Relaxed point defects in InPHgSe (Pmn21)

Each is one defect in a periodic cell, named by the atoms that it adds and removes. Nearby atoms may have rearranged, and its site needn't be the most stable one. Unless it was free, the lattice is the bulk crystal's, which may come from another functional.

One interstitial Hg atom (Hg13In12P12Se12, charge +2), loosely relaxed in r2SCAN:
49
Lattice="0 8.578 -6.0466 0 8.578 6.0466 12.6583 0 0" pbc="T T T"
P 2.105 9.648 -4.676
P 6.285 9.649 -4.709
P 10.587 9.649 -4.709
In 2.106 7.602 -3.171
In 6.276 7.618 -3.195
In 10.601 7.624 -3.192
Hg 2.128 11.436 -3.012
Hg 6.225 11.347 -2.942
Hg 10.689 11.352 -2.949
P 8.436 7.79 -1.809
Se 8.446 3.011 -1.716
P 0.012 7.682 -1.729
P 4.204 7.684 -1.734
Se 0.031 3.32 -1.505
Se 4.206 3.328 -1.492
Hg 8.443 5.454 -1.351
Se 8.45 11.802 -1.446
Se 0.053 11.882 -1.353
Se 4.186 11.884 -1.353
Hg 0.215 5.736 -0.284
Hg 3.97 5.756 -0.274
Hg 8.429 14.252 -0.152
In 0.035 1.133 -0.076
In 4.175 1.132 -0.075
In 0.039 9.604 -0.072
In 4.185 9.604 -0.073
In 8.436 1.003 0.022
In 8.44 9.617 0.02
Hg 0.013 14.358 -0.046
Hg 4.185 14.358 -0.048
P 6.292 9.513 1.336
P 10.59 9.511 1.335
P 2.112 9.53 1.372
Se 6.338 13.929 1.541
Se 10.529 13.934 1.543
Hg 8.431 5.209 1.592
Se 2.1 5.313 1.584
Se 2.105 13.91 1.577
Se 5.969 5.322 1.748
Se 10.891 5.325 1.742
Hg 6.132 11.487 2.773
Hg 10.759 11.488 2.765
Hg 2.132 11.457 2.882
In 2.105 7.56 2.967
In 6.259 7.644 3.053
In 10.612 7.645 3.054
P 8.435 7.635 4.4
P 4.167 7.68 4.449
P 0.043 7.679 4.451

One interstitial In atom (Hg12In13P12Se12, charge +3), loosely relaxed in r2SCAN:
49
Lattice="0 8.578 -6.0466 0 8.578 6.0466 12.6583 0 0" pbc="T T T"
P 2.111 9.55 -4.571
P 6.29 9.53 -4.598
P 10.584 9.535 -4.599
Hg 2.138 11.472 -3.065
Hg 6.115 11.466 -3.125
Hg 10.768 11.475 -3.132
In 2.109 7.592 -2.972
In 6.28 7.652 -2.878
In 10.602 7.673 -2.864
Se 8.44 11.625 -1.615
P 8.438 7.571 -1.45
P 0.044 7.738 -1.494
P 4.18 7.727 -1.503
Se 8.445 3.265 -1.373
Se 0.036 11.945 -1.407
Se 4.2 11.957 -1.392
Se 0.078 3.338 -1.213
Se 4.174 3.343 -1.212
Hg 8.41 14.07 -1.232
Hg 0.212 14.358 -0.172
Hg 3.946 14.384 -0.149
In 0.037 1.038 0.04
In 4.182 1.036 0.033
In 8.433 5.506 0.037
Hg 0.064 5.826 0.023
Hg 4.123 5.83 0.032
In 0.036 9.761 0.033
In 4.17 9.754 0.02
In 8.434 1.066 0.147
In 8.431 9.625 0.134
P 6.283 9.698 1.437
P 10.579 9.697 1.444
P 2.106 9.694 1.473
Se 6.344 5.391 1.619
Se 10.523 5.395 1.619
Se 2.1 5.363 1.694
Hg 8.467 13.816 1.7
Se 2.097 13.92 1.699
Se 6.004 13.943 1.823
Se 10.929 13.945 1.869
In 2.097 7.647 2.973
In 6.275 7.68 2.954
In 10.582 7.681 2.964
Hg 2.142 11.471 3.144
Hg 6.107 11.418 3.164
Hg 10.799 11.396 3.185
P 8.425 7.83 4.345
P 0 7.709 4.411
P 4.2 7.707 4.405

One interstitial In atom (Hg12In13P12Se12, charge +1), loosely relaxed in r2SCAN:
49
Lattice="0 8.578 -6.0466 0 8.578 6.0466 12.6583 0 0" pbc="T T T"
P 10.593 9.448 -4.79
P 6.286 9.488 -4.772
P 2.113 9.564 -4.752
In 6.308 7.494 -3.17
In 10.575 7.471 -3.171
In 2.101 7.562 -3.171
Hg 2.107 11.42 -3.156
Hg 10.958 11.108 -3.009
Hg 5.918 11.176 -3.011
P 8.441 7.745 -1.801
P 0.005 7.644 -1.735
P 4.206 7.656 -1.749
Se 8.442 3.293 -1.585
Se 0.014 3.289 -1.528
Se 4.226 3.301 -1.524
Se 8.441 11.808 -1.488
Se 0.097 11.88 -1.378
Se 4.108 11.893 -1.37
In 8.433 1.021 -0.186
In 0.042 1.056 -0.167
In 4.188 1.07 -0.165
Hg 0.078 5.731 -0.203
Hg 4.113 5.759 -0.204
Hg 8.45 5.933 -0.201
Hg 8.428 14.22 -0.198
In 0.024 9.578 -0.076
In 4.201 9.585 -0.083
In 8.439 9.638 -0.07
Hg 4.212 14.434 -0.031
Hg 12.621 14.417 -0.04
P 2.114 9.511 1.347
P 6.319 9.539 1.314
P 10.563 9.54 1.31
Se 2.104 5.278 1.517
Se 6.248 5.383 1.452
Se 10.624 5.388 1.469
Se 10.521 13.846 1.499
Se 2.098 13.889 1.529
Se 6.337 13.868 1.498
In 8.45 3.483 1.633
In 2.118 7.497 2.909
In 6.323 7.555 2.905
In 10.564 7.568 2.911
Hg 2.13 11.417 2.898
Hg 6.312 11.443 2.86
Hg 10.581 11.427 2.876
P 0.015 7.618 4.329
P 4.219 7.63 4.331
P 8.441 7.58 4.326

One interstitial In atom (Hg12In13P12Se12, charge +2, atomic moments summing to 0.7 μB), loosely relaxed in r2SCAN:
49
Lattice="0 8.578 -6.0466 0 8.578 6.0466 12.6583 0 0" pbc="T T T"
P 2.109 9.542 -4.76
P 6.285 9.502 -4.772
P 10.585 9.489 -4.78
In 6.29 7.497 -3.175
In 10.587 7.487 -3.177
In 2.106 7.563 -3.153
Hg 2.119 11.39 -3.161
Hg 11.059 11.149 -3.043
Hg 5.841 11.164 -3.027
P 8.438 7.788 -1.855
P 0.002 7.632 -1.716
P 4.212 7.633 -1.718
Se 8.446 11.864 -1.58
Se 0.024 3.267 -1.528
Se 4.214 3.272 -1.526
Se 8.45 3.285 -1.471
Se 0.122 11.872 -1.367
Se 4.102 11.874 -1.361
Hg 0.169 5.674 -0.251
Hg 4.023 5.681 -0.25
Hg 8.43 5.98 -0.283
In 0.032 1.033 -0.174
In 4.185 1.038 -0.173
In 8.432 0.988 -0.15
In 0.01 9.567 -0.057
In 4.211 9.564 -0.055
In 8.439 9.672 -0.132
Hg 8.421 14.236 -0.143
Hg 4.222 14.415 -0.039
Hg 12.619 14.407 -0.042
P 2.11 9.511 1.349
P 6.352 9.562 1.316
P 10.529 9.56 1.312
Se 6.303 5.362 1.431
Se 10.567 5.368 1.434
Se 2.103 5.268 1.548
Se 10.525 13.845 1.514
Se 2.101 13.901 1.52
Se 6.334 13.852 1.518
In 8.443 3.641 1.71
In 2.113 7.516 2.922
In 6.351 7.565 2.905
In 10.533 7.572 2.909
Hg 2.129 11.446 2.858
Hg 6.314 11.435 2.911
Hg 10.591 11.431 2.907
P 4.232 7.604 4.315
P 12.652 7.601 4.316
P 8.439 7.575 4.352

Se in place of one Hg atom (Hg11In12P12Se13, charge +2), loosely relaxed in r2SCAN:
48
Lattice="0 8.578 -6.0466 0 8.578 6.0466 12.6583 0 0" pbc="T T T"
P 2.146 9.572 -4.735
P 6.336 9.582 -4.745
P 10.523 9.586 -4.733
In 6.33 7.581 -3.153
Hg 2.232 11.471 -3.172
Hg 10.41 11.5 -3.194
In 2.114 7.609 -3.125
In 10.54 7.628 -3.118
Hg 6.342 11.438 -3.134
P 4.22 7.607 -1.713
P 8.432 7.609 -1.708
P 12.657 7.609 -1.719
Se 12.648 11.752 -1.63
Se 0.014 3.255 -1.506
Se 4.217 3.311 -1.533
Se 8.462 3.314 -1.55
Se 4.236 11.825 -1.455
Se 8.429 11.839 -1.448
Hg 4.361 14.276 -0.212
Hg 8.278 14.295 -0.214
In 4.24 1.078 -0.138
In 8.428 1.091 -0.14
Hg 0.009 5.718 -0.138
Hg 4.247 5.726 -0.127
Hg 8.389 5.714 -0.135
In -0.001 9.59 -0.1
In 4.2 9.578 -0.084
In 8.443 9.586 -0.086
Se 12.654 14.169 -0.107
In 0.005 1.095 -0.015
P 6.322 9.539 1.313
P 2.077 9.485 1.361
P 10.575 9.497 1.351
Se 10.56 13.986 1.439
Se 2.112 5.294 1.502
Se 6.325 5.29 1.535
Se 10.544 5.312 1.488
Se 2.109 13.958 1.453
Se 6.331 13.878 1.56
In 2.139 7.456 2.948
In 6.328 7.54 2.878
In 10.513 7.472 2.937
Hg 2.127 11.371 2.927
Hg 6.337 11.404 2.906
Hg 10.581 11.381 2.92
P 4.239 7.637 4.345
P 8.419 7.65 4.344
P 12.652 7.494 4.516

Se in place of one Hg atom (Hg11In12P12Se13, charge +1, atomic moments summing to 0.6 μB), loosely relaxed in r2SCAN:
48
Lattice="0 8.578 -6.0466 0 8.578 6.0466 12.6583 0 0" pbc="T T T"
P 2.125 9.545 -4.74
P 6.337 9.556 -4.746
P 10.538 9.568 -4.735
In 2.126 7.564 -3.134
In 6.332 7.559 -3.146
In 10.534 7.592 -3.128
Hg 2.102 11.408 -3.129
Hg 6.335 11.423 -3.143
Hg 10.559 11.439 -3.135
P 0.001 7.579 -1.731
P 4.226 7.617 -1.703
P 8.432 7.616 -1.697
Se 0.022 3.29 -1.533
Se 4.218 3.289 -1.514
Se 8.477 3.297 -1.541
Se 0.003 11.777 -1.527
Se 4.221 11.819 -1.492
Se 8.442 11.833 -1.494
Hg 4.325 14.267 -0.213
Hg 8.286 14.281 -0.237
In 0.001 1.115 -0.072
In 4.228 1.055 -0.124
In 8.438 1.073 -0.131
Hg 0.002 5.717 -0.118
Hg 4.224 5.727 -0.125
Hg 8.411 5.714 -0.131
In 0.002 9.572 -0.136
In 4.207 9.599 -0.09
In 8.433 9.61 -0.097
Se 12.649 14.47 0.053
P 2.081 9.479 1.342
P 10.567 9.498 1.32
P 6.323 9.554 1.316
Se 10.493 13.965 1.449
Se 2.106 5.273 1.517
Se 6.324 5.293 1.525
Se 10.545 5.288 1.509
Se 2.205 13.909 1.508
Se 6.333 13.876 1.542
In 2.118 7.461 2.933
In 6.32 7.544 2.874
In 10.514 7.484 2.91
Hg 2.144 11.38 2.892
Hg 6.341 11.417 2.918
Hg 10.592 11.384 2.89
P 4.228 7.629 4.335
P 8.416 7.647 4.326
P 12.632 7.598 4.439

Se in place of one In atom (Hg12In11P12Se13, charge +3), relaxed in r2SCAN:
48
Lattice="0 8.578 -6.0466 0 8.578 6.0466 12.6583 0 0" pbc="T T T"
P 2.046 9.519 -4.736
P 10.6 9.516 -4.728
P 6.329 9.566 -4.718
In 6.328 7.526 -3.181
Hg 2.046 11.522 -3.245
Hg 6.326 11.472 -3.163
Hg 10.622 11.472 -3.188
In 2.076 7.432 -3.102
In 10.57 7.437 -3.101
P 4.21 7.651 -1.752
P 12.653 7.607 -1.68
P 8.434 7.656 -1.744
Se 4.166 11.824 -1.591
Se 8.487 11.831 -1.585
Se 4.247 3.324 -1.455
Se 0.011 11.877 -1.514
Se 8.43 3.327 -1.445
Se 0.017 2.943 -1.328
In 4.259 1.043 -0.192
In 8.404 1.045 -0.184
Hg 4.238 14.202 -0.177
Hg 8.36 14.22 -0.177
Se 0.006 0.955 -0.098
Hg 4.272 5.794 -0.127
Hg 8.453 5.802 -0.114
In 4.219 9.633 -0.137
In 8.429 9.637 -0.132
In 0.003 9.653 -0.112
Hg 12.641 5.855 0.027
Hg 12.612 14.214 -0.033
P 2.104 9.545 1.306
P 10.556 9.546 1.297
P 6.324 9.582 1.304
Se 6.338 5.328 1.495
Se 2.105 13.836 1.52
Se 10.509 13.833 1.53
Se 6.314 13.861 1.501
Se 10.553 5.348 1.587
Se 2.109 5.369 1.56
Hg 2.366 11.421 2.849
In 2.181 7.609 2.938
In 6.325 7.564 2.869
In 10.474 7.612 2.931
Hg 10.31 11.406 2.864
Hg 6.347 11.469 2.888
P 4.247 7.583 4.368
P 8.405 7.591 4.362
P 0 7.612 4.46

Se in place of one In atom (Hg12In11P12Se13, charge +1), relaxed in r2SCAN:
48
Lattice="0 8.578 -6.0466 0 8.578 6.0466 12.6583 0 0" pbc="T T T"
P 2.046 9.426 -4.742
P 10.613 9.431 -4.749
P 6.329 9.539 -4.699
Hg 2.015 11.428 -3.264
Hg 10.627 11.433 -3.275
In 2.094 7.428 -3.085
In 10.571 7.434 -3.089
In 6.33 7.499 -3.146
Hg 6.335 11.446 -3.127
P 4.22 7.606 -1.701
P 8.443 7.609 -1.704
P 0.002 7.659 -1.679
Se 0.012 3.531 -1.636
Se 4.145 11.809 -1.587
Se 8.515 11.809 -1.579
Se 4.211 3.279 -1.479
Se 8.457 3.283 -1.48
Se 12.651 11.87 -1.53
In 8.413 1.038 -0.155
Hg 4.235 14.237 -0.204
Hg 8.387 14.244 -0.2
Se 0.004 0.979 -0.08
In 4.24 1.038 -0.15
Hg 4.205 5.724 -0.093
Hg 8.45 5.723 -0.098
Hg 12.654 5.784 -0.088
In 4.204 9.625 -0.124
In 8.452 9.621 -0.12
In 12.653 9.667 -0.097
Hg 12.654 14.203 -0.01
P 2.101 9.562 1.332
P 6.326 9.587 1.294
P 10.553 9.575 1.339
Se 6.332 5.308 1.524
Se 2.168 13.852 1.495
Se 6.32 13.856 1.494
Se 10.476 13.861 1.487
Se 2.076 5.358 1.582
Se 10.578 5.369 1.588
In 6.322 7.567 2.852
Hg 2.091 11.426 2.932
Hg 6.337 11.447 2.919
Hg 10.593 11.449 2.934
In 2.12 7.605 2.964
In 10.525 7.617 2.966
P 4.245 7.61 4.34
P 8.399 7.61 4.337
P 12.652 7.609 4.513

Se in place of one In atom (Hg12In11P12Se13, charge +2, atomic moments summing to 0.6 μB), relaxed in r2SCAN:
48
Lattice="0 8.578 -6.0466 0 8.578 6.0466 12.6583 0 0" pbc="T T T"
P 2.005 9.464 -4.752
P 10.65 9.458 -4.755
P 6.329 9.545 -4.707
Hg 2.011 11.472 -3.258
Hg 10.631 11.455 -3.251
In 6.328 7.504 -3.158
In 2.082 7.432 -3.09
In 10.573 7.431 -3.088
Hg 6.33 11.453 -3.145
P 4.214 7.628 -1.721
P 8.441 7.627 -1.719
P 12.657 7.634 -1.674
Se 0.012 3.452 -1.587
Se 4.148 11.808 -1.596
Se 8.506 11.81 -1.591
Se 4.218 3.292 -1.473
Se 8.456 3.296 -1.474
Se 12.654 11.861 -1.517
In 4.242 1.04 -0.169
In 8.41 1.041 -0.176
Hg 4.253 14.213 -0.197
Hg 8.366 14.221 -0.19
Se -0.001 0.945 -0.072
Hg 4.224 5.744 -0.113
Hg 8.45 5.745 -0.107
Hg 12.652 5.77 -0.063
In 4.211 9.63 -0.123
In 8.443 9.629 -0.121
In 12.654 9.649 -0.087
Hg 12.647 14.197 -0.014
P 2.103 9.563 1.33
P 6.327 9.578 1.3
P 10.55 9.568 1.335
Se 6.332 5.313 1.507
Se 2.15 13.849 1.505
Se 6.318 13.846 1.503
Se 10.49 13.853 1.5
Se 2.091 5.372 1.576
Se 10.572 5.37 1.59
In 6.324 7.557 2.858
Hg 2.145 11.434 2.916
Hg 6.34 11.439 2.918
Hg 10.541 11.447 2.918
In 2.149 7.613 2.961
In 10.506 7.618 2.964
P 4.249 7.593 4.356
P 8.4 7.592 4.352
P 12.656 7.615 4.519

P in place of one Se atom (Hg12In12P13Se11, charge -1), loosely relaxed in r2SCAN:
48
Lattice="0 8.578 -6.0466 0 8.578 6.0466 12.6583 0 0" pbc="T T T"
P 6.33 9.549 -4.732
P 2.121 9.59 -4.71
P 10.539 9.585 -4.715
In 10.563 7.559 -3.151
In 6.33 7.546 -3.135
In 2.096 7.562 -3.149
Hg 6.338 11.445 -3.146
Hg 1.871 11.417 -3.032
Hg 10.803 11.405 -3.037
P -0.001 7.639 -1.688
P 4.214 7.626 -1.705
P 8.445 7.626 -1.705
Se 0.005 3.263 -1.495
Se 4.227 3.267 -1.502
Se 8.442 3.27 -1.501
P 0.003 11.815 -1.467
Se 4.21 11.83 -1.531
Se 8.461 11.831 -1.533
Hg 12.647 14.051 -0.352
In 0.003 1.024 -0.093
In 4.212 1.035 -0.11
In 8.445 1.036 -0.113
Hg 4.192 5.72 -0.134
Hg 8.463 5.724 -0.128
Hg 12.653 5.725 -0.131
In 4.214 9.632 -0.109
In 8.445 9.633 -0.109
In 0 9.687 -0.123
Hg 4.188 14.243 -0.148
Hg 8.45 14.241 -0.149
P 2.108 9.543 1.331
P 6.33 9.543 1.322
P 10.552 9.543 1.331
Se 2.108 5.305 1.526
Se 6.328 5.317 1.51
Se 10.549 5.304 1.531
Se 2.074 13.916 1.508
Se 6.324 13.898 1.516
Se 10.573 13.913 1.505
In 2.091 7.539 2.916
In 6.328 7.538 2.918
In 10.566 7.54 2.918
Hg 2.112 11.477 2.867
Hg 6.338 11.456 2.883
Hg 10.561 11.476 2.869
P 4.213 7.603 4.351
P 8.441 7.602 4.351
P 12.657 7.596 4.38

P in place of one Hg atom (Hg11In12P13Se12, charge +3), loosely relaxed in r2SCAN:
48
Lattice="0 8.578 -6.0466 0 8.578 6.0466 12.6583 0 0" pbc="T T T"
P 2.137 9.628 -4.715
P 6.334 9.587 -4.731
P 10.531 9.639 -4.703
In 2.061 7.631 -3.168
In 6.328 7.58 -3.167
In 10.593 7.638 -3.163
Hg 2.381 11.579 -3.241
Hg 10.312 11.597 -3.227
Hg 6.336 11.411 -3.08
P 4.188 7.555 -1.767
P 8.464 7.559 -1.764
P -0.001 7.726 -1.699
Se 8.43 3.305 -1.555
Se 0.014 3.234 -1.493
Se 4.253 3.302 -1.547
Se 4.227 11.813 -1.402
Se 8.437 11.816 -1.406
Se 0.004 12.223 -1.333
Hg 4.502 14.286 -0.271
Hg 8.14 14.287 -0.275
Hg 12.647 5.775 -0.177
In 4.245 1.087 -0.123
In 8.428 1.096 -0.119
Hg 4.295 5.71 -0.138
Hg 8.327 5.708 -0.148
In 4.175 9.507 -0.105
In 8.475 9.514 -0.106
P 12.654 14.13 -0.072
In 0.001 1.056 0.004
In 12.655 9.688 -0.012
Se 1.834 13.999 1.207
Se 10.817 14.004 1.214
P 6.325 9.49 1.253
Se 2.103 5.312 1.449
Se 10.536 5.321 1.444
P 2.083 9.457 1.391
P 10.567 9.464 1.388
Se 6.321 5.269 1.559
Se 6.324 13.843 1.585
In 6.329 7.545 2.87
Hg 6.349 11.314 2.879
In 2.112 7.402 2.983
In 10.538 7.41 2.98
Hg 2.151 11.249 3.039
Hg 10.557 11.263 3.031
P 4.233 7.655 4.339
P 8.421 7.66 4.345
P 12.653 7.325 4.603

P in place of one Hg atom (Hg11In12P13Se12, charge +1), loosely relaxed in r2SCAN:
48
Lattice="0 8.578 -6.0466 0 8.578 6.0466 12.6583 0 0" pbc="T T T"
P 2.155 9.601 -4.753
P 10.509 9.606 -4.752
P 6.333 9.608 -4.741
In 6.328 7.605 -3.15
Hg 10.508 11.457 -3.153
In 2.079 7.644 -3.146
In 10.576 7.65 -3.146
Hg 2.161 11.448 -3.149
Hg 6.344 11.446 -3.096
P 12.656 7.534 -1.705
P 4.201 7.603 -1.724
P 8.453 7.605 -1.723
Se 4.203 3.307 -1.56
Se 8.474 3.309 -1.567
Se 0.005 11.622 -1.608
Se 0.011 3.289 -1.514
Se 4.215 11.815 -1.444
Se 8.454 11.821 -1.44
Hg 4.346 14.247 -0.229
Hg 8.286 14.26 -0.225
In 4.24 1.074 -0.144
In 8.426 1.081 -0.147
Hg 4.216 5.722 -0.123
Hg 8.428 5.715 -0.127
Hg 12.654 5.695 -0.076
In 12.655 9.517 -0.135
In 4.186 9.565 -0.074
In 8.465 9.566 -0.077
P 12.646 14.208 -0.127
In 0.002 1.125 -0.019
P 6.327 9.531 1.305
Se 1.868 14.099 1.291
Se 10.769 14.099 1.299
P 2.062 9.464 1.363
P 10.59 9.47 1.363
Se 6.325 5.286 1.516
Se 10.538 5.313 1.55
Se 2.115 5.311 1.551
Se 6.323 13.898 1.554
In 6.333 7.532 2.872
Hg 2.085 11.353 2.92
Hg 6.341 11.406 2.897
Hg 10.616 11.369 2.911
In 2.087 7.481 3.02
In 10.575 7.485 3.015
P 4.247 7.632 4.341
P 8.417 7.636 4.341
P -0.001 7.542 4.621

P in place of one Hg atom (Hg11In12P13Se12, charge +2, atomic moments summing to 0.6 μB), loosely relaxed in r2SCAN:
48
Lattice="0 8.578 -6.0466 0 8.578 6.0466 12.6583 0 0" pbc="T T T"
P 2.142 9.625 -4.723
P 6.335 9.595 -4.736
P 10.522 9.633 -4.717
In 2.076 7.633 -3.163
In 6.328 7.582 -3.163
In 10.574 7.638 -3.159
Hg 6.341 11.437 -3.104
Hg 2.179 11.498 -3.13
Hg 10.494 11.511 -3.128
P 4.199 7.58 -1.747
P 8.452 7.583 -1.742
P 12.655 7.614 -1.713
Se 4.221 3.307 -1.556
Se 8.458 3.311 -1.569
Se 0.011 3.28 -1.512
Se 0.006 11.809 -1.519
Se 4.225 11.808 -1.437
Se 8.442 11.818 -1.435
Hg 4.412 14.263 -0.264
Hg 8.229 14.273 -0.256
In 4.24 1.093 -0.124
In 8.43 1.103 -0.127
Hg 4.248 5.724 -0.127
Hg 8.391 5.717 -0.131
Hg 12.653 5.742 -0.108
In 4.184 9.54 -0.092
In 8.461 9.548 -0.094
In 12.655 9.588 -0.091
P 12.652 14.233 -0.109
In 0.001 1.121 -0.001
Se 1.84 14.071 1.237
Se 10.807 14.073 1.248
P 6.325 9.509 1.283
P 2.071 9.445 1.369
P 10.578 9.451 1.364
Se 2.109 5.299 1.51
Se 6.325 5.287 1.535
Se 10.542 5.307 1.51
Se 6.323 13.868 1.558
In 6.332 7.54 2.883
Hg 6.342 11.37 2.878
In 2.103 7.434 2.996
In 10.556 7.443 2.996
Hg 2.113 11.267 2.987
Hg 10.59 11.283 2.97
P 4.235 7.655 4.347
P 8.424 7.658 4.351
P 0 7.479 4.612

P in place of one In atom (Hg12In11P13Se12, charge +2), loosely relaxed in r2SCAN:
48
Lattice="0 8.578 -6.0466 0 8.578 6.0466 12.6583 0 0" pbc="T T T"
P 1.872 9.493 -4.863
P 10.784 9.493 -4.86
P 6.328 9.561 -4.73
Hg 1.964 11.44 -3.283
Hg 10.688 11.434 -3.274
In 2.06 7.477 -3.153
In 6.328 7.519 -3.186
In 10.596 7.474 -3.158
Hg 6.334 11.478 -3.169
P 4.197 7.659 -1.768
P 8.457 7.664 -1.77
P 12.655 7.609 -1.687
Se 4.13 11.81 -1.629
Se 8.527 11.813 -1.623
Se 0 11.893 -1.5
Se 4.234 3.315 -1.443
Se 8.438 3.32 -1.43
Se 0.008 2.861 -1.237
In 4.211 1.038 -0.162
In 8.446 1.035 -0.161
Hg 4.197 14.176 -0.18
Hg 8.423 14.187 -0.181
P 0.001 0.951 -0.084
Hg 4.198 5.823 -0.118
Hg 8.46 5.836 -0.112
In 4.219 9.644 -0.143
In 8.439 9.644 -0.14
In 12.657 9.658 -0.119
Hg 12.65 5.856 0.031
Hg 12.646 14.295 -0.026
P 2.1 9.539 1.31
P 10.558 9.546 1.313
P 6.328 9.58 1.304
Se 6.328 5.341 1.477
Se 2.106 13.82 1.546
Se 10.532 13.819 1.54
Se 6.32 13.858 1.483
Se 2.098 5.374 1.59
Se 10.557 5.377 1.602
In 6.324 7.559 2.881
Hg 2.291 11.377 2.914
Hg 10.381 11.382 2.923
Hg 6.347 11.466 2.901
In 2.133 7.624 2.989
In 10.523 7.633 2.992
P 4.239 7.578 4.376
P 8.41 7.582 4.37
P -0.001 7.758 4.567

Hg in place of one Se atom (Hg13In12P12Se11, charge -2), relaxed in r2SCAN:
48
Lattice="0 8.578 -6.0466 0 8.578 6.0466 12.6583 0 0" pbc="T T T"
P 6.332 9.518 -4.791
P 2.114 9.62 -4.672
P 10.549 9.632 -4.663
Hg 6.335 11.452 -3.266
In 2.091 7.523 -3.205
In 10.564 7.529 -3.205
In 6.328 7.56 -3.135
Hg 1.863 10.882 -2.346
Hg 10.805 10.904 -2.312
Hg 0.033 13.09 -2.319
P -0.001 7.442 -1.736
P 4.202 7.643 -1.735
P 8.453 7.635 -1.731
Se 4.214 3.247 -1.527
Se 8.476 3.242 -1.535
Se 0.012 3.308 -1.528
Se 4.348 11.826 -1.489
Se 8.309 11.837 -1.482
In 12.652 9.735 -0.539
Hg 4.131 5.747 -0.161
Hg 8.571 5.729 -0.164
Hg 4.211 14.241 -0.206
Hg 8.409 14.252 -0.192
In 4.166 1.013 -0.107
In 8.5 1.021 -0.098
In 4.21 9.623 -0.081
In 8.439 9.62 -0.08
In -0.001 1.138 -0.041
Hg 12.646 5.689 -0.02
Hg 12.634 14.624 0.104
P 2.011 9.509 1.224
P 10.64 9.481 1.228
P 6.324 9.497 1.342
Se 6.346 5.311 1.433
Se 2.118 13.835 1.489
Se 10.508 13.832 1.494
Se 6.314 13.904 1.532
Se 2.159 5.247 1.551
Se 10.51 5.216 1.592
In 2.088 7.534 2.852
In 6.319 7.481 2.911
In 10.544 7.52 2.868
Hg 2.109 11.304 2.899
Hg 10.602 11.282 2.895
Hg 6.347 11.434 2.872
P 4.193 7.609 4.31
P 8.44 7.615 4.324
P 12.648 7.755 4.347

Hg in place of one Se atom (Hg13In12P12Se11, charge -4), relaxed in r2SCAN:
48
Lattice="0 8.578 -6.0466 0 8.578 6.0466 12.6583 0 0" pbc="T T T"
P 2.08 9.605 -4.787
P 6.333 9.596 -4.8
P 10.578 9.634 -4.8
In 2.072 7.632 -3.179
In 6.338 7.63 -3.169
In 10.604 7.662 -3.189
Hg 6.329 11.536 -3.229
Hg 1.704 11.012 -2.595
Hg 10.944 10.992 -2.536
Hg 0.024 13.311 -2.244
P 4.23 7.764 -1.762
P 8.447 7.777 -1.758
P 0.006 7.631 -1.664
Se 0.015 3.235 -1.557
Se 4.253 11.883 -1.553
Se 4.246 3.285 -1.481
Se 8.415 3.308 -1.477
Se 8.383 11.936 -1.541
In 0.005 10.008 -0.46
In -0.001 0.909 -0.237
Hg 12.648 5.649 -0.187
Hg 4.102 5.858 -0.212
Hg 8.592 5.882 -0.194
Hg 4.175 14.29 -0.225
Hg 8.476 14.335 -0.196
In 4.178 1.012 -0.136
In 8.482 1.027 -0.142
In 4.229 9.71 -0.098
In 8.452 9.743 -0.107
Hg 12.638 12.653 0.551
P 2.073 9.54 1.232
P 10.599 9.56 1.245
P 6.342 9.613 1.322
Se 6.338 5.387 1.379
Se 2.172 5.276 1.46
Se 10.497 5.273 1.499
Se 6.322 13.981 1.504
Se 2.284 13.936 1.639
Se 10.368 13.955 1.65
In 2.03 7.553 2.809
In 10.604 7.568 2.821
In 6.315 7.552 2.853
Hg 2.192 11.394 2.858
Hg 10.476 11.398 2.895
Hg 6.333 11.543 2.872
P 12.647 7.42 4.325
P 4.188 7.637 4.25
P 8.439 7.651 4.251

Hg in place of one Se atom (Hg13In12P12Se11, charge +1, atomic moments summing to 0.5 μB), relaxed in r2SCAN:
48
Lattice="0 8.578 -6.0466 0 8.578 6.0466 12.6583 0 0" pbc="T T T"
P 2.101 9.495 -4.733
P 6.333 9.542 -4.706
P 10.564 9.498 -4.724
Hg 10.145 11.472 -3.36
Hg 2.533 11.449 -3.35
In 2.098 7.492 -3.114
In 6.326 7.528 -3.128
In 10.553 7.498 -3.101
Hg 6.334 11.444 -3.142
P 0 7.516 -1.683
P 4.214 7.595 -1.702
P 8.433 7.597 -1.699
Hg 12.634 12.036 -1.58
Se 0.007 3.287 -1.549
Se 4.219 3.263 -1.492
Se 8.46 3.258 -1.493
Se 4.241 11.862 -1.426
Se 8.424 11.865 -1.434
In 0.021 9.548 -0.172
In 4.238 1.03 -0.115
In 8.432 1.03 -0.11
In 0 1.123 -0.124
Hg -0.001 5.622 -0.116
Hg 4.236 5.694 -0.134
Hg 8.398 5.689 -0.139
In 4.223 9.577 -0.097
In 8.449 9.581 -0.099
Hg 4.211 14.354 -0.073
Hg 8.418 14.354 -0.078
Hg 12.62 14.482 -0.056
P 2.106 9.518 1.304
P 6.335 9.542 1.324
P 10.576 9.516 1.29
Se 6.321 5.299 1.543
Se 10.534 5.324 1.543
Se 2.088 13.86 1.505
Se 6.323 13.87 1.539
Se 10.538 13.862 1.522
Se 2.112 5.314 1.557
In 6.335 7.543 2.911
In 2.123 7.555 2.937
In 10.547 7.559 2.933
Hg 2.144 11.397 2.89
Hg 6.342 11.419 2.917
Hg 10.541 11.385 2.885
P 4.235 7.615 4.349
P 8.436 7.619 4.349
P 0.003 7.707 4.334
